Relaxed structures: SrSnO3/PbTiO3 on KTaO3(001)

Each layer is strained to the substrate's lattice, and an alloy is one ordered cell. In a superlattice, the layers' middles were held while the interfaces relaxed.

A superlattice of the two layers (O72Pb11Sn13Sr13Ti11), relaxed in r2SCAN:
120
Lattice="5.643 0 0 0 5.643 0 0 0 47.9846" pbc="T T T"
O 4.165 1.277 0.056
O 4.36 4.168 0.065
Pb 5.629 3.1 1.938
O 0.167 5.56 1.922
Pb 2.855 0.206 1.967
O 2.64 2.691 1.96
O 4.218 1.322 3.781
O 4.237 4.147 3.764
Ti 0.016 0.158 3.855
Ti 2.818 2.964 3.894
O 1.423 1.332 4.006
O 1.405 4.155 3.988
Pb 2.828 0.187 5.847
O 2.966 2.746 5.828
Pb 0.012 3.025 5.842
O 5.496 5.55 5.828
O 1.41 1.411 7.662
O 1.411 4.233 7.662
Ti 0 0 7.774
Ti 2.821 2.821 7.774
O 4.232 1.41 7.886
O 4.233 4.232 7.886
O 0.147 0 9.718
Pb 2.841 0.001 9.718
O 2.675 2.821 9.718
Pb 5.624 2.822 9.718
O 4.232 1.41 11.55
O 4.233 4.232 11.55
Ti 0 0 11.662
Ti 2.821 2.821 11.662
O 1.41 1.411 11.774
O 1.411 4.233 11.774
O 5.496 0 13.605
Pb 0.019 2.821 13.605
O 2.968 2.822 13.605
Pb 2.802 5.642 13.605
O 1.35 4.251 15.449
O 1.321 1.441 15.47
Ti 0.118 5.622 15.542
O 4.155 1.417 15.628
Ti 2.956 2.812 15.558
O 4.169 4.245 15.634
O 5.619 0.041 17.502
Pb 0.232 2.716 17.492
O 2.622 2.855 17.501
Pb 3.083 5.596 17.489
O 4.148 1.428 19.359
O 4.144 4.28 19.378
O 1.322 1.438 19.548
Ti 2.97 2.826 19.453
Ti 0.112 5.616 19.47
O 1.36 4.281 19.566
Sr 2.876 0.034 21.334
O 5.429 0.056 21.386
Pb 0.149 2.758 21.352
O 2.899 2.787 21.383
O 1.686 4.496 23.24
O 1.152 1.659 23.272
Sn 0.01 5.615 23.446
Sn 2.826 2.812 23.452
O 3.984 1.153 23.634
O 4.455 4 23.691
O 0.317 0.053 25.49
Sr 5.623 2.668 25.491
O 2.503 2.867 25.492
Sr 2.846 5.494 25.48
O 4.006 1.182 27.273
O 4.461 4.002 27.276
Sn 2.825 2.818 27.534
Sn 5.641 5.639 27.533
O 1.186 1.631 27.789
O 1.636 4.452 27.787
Sr 2.794 0.15 29.57
O 3.165 2.757 29.573
Sr 0.028 2.972 29.571
O 5.3 5.578 29.573
O 1.187 1.633 31.347
O 1.635 4.455 31.347
Sn 0 0 31.612
Sn 2.821 2.821 31.612
O 4.008 1.188 31.878
O 4.456 4.01 31.878
O 0.343 0.063 33.659
Sr 5.615 2.669 33.659
O 2.478 2.884 33.659
Sr 2.85 5.491 33.659
O 4.008 1.188 35.44
O 4.456 4.01 35.44
Sn 0 0 35.705
Sn 2.821 2.821 35.705
O 1.187 1.633 35.971
O 1.635 4.455 35.971
Sr 2.793 0.152 37.752
O 3.165 2.759 37.752
Sr 0.028 2.974 37.752
O 5.3 5.58 37.752
O 1.185 1.633 39.532
O 1.633 4.454 39.53
Sn 2.821 2.82 39.791
Sn 5.64 5.642 39.794
O 4.005 1.186 40.06
O 4.455 4.007 40.059
O 0.333 0.057 41.836
Sr 5.612 2.668 41.844
O 2.483 2.882 41.833
Sr 2.845 5.489 41.84
O 3.99 1.166 43.641
O 4.463 3.995 43.65
Sn 2.809 2.811 43.87
Sn 0.002 5.638 43.88
O 1.159 1.648 44.123
O 1.644 4.466 44.132
O 3.121 2.771 45.896
O 5.37 5.613 45.944
Sr 2.814 0.091 45.961
Sr 0.01 2.94 45.957
O 1.309 1.439 47.696
O 1.432 4.326 47.702
Ti 5.639 0.061 47.865
Sn 2.818 2.856 47.913
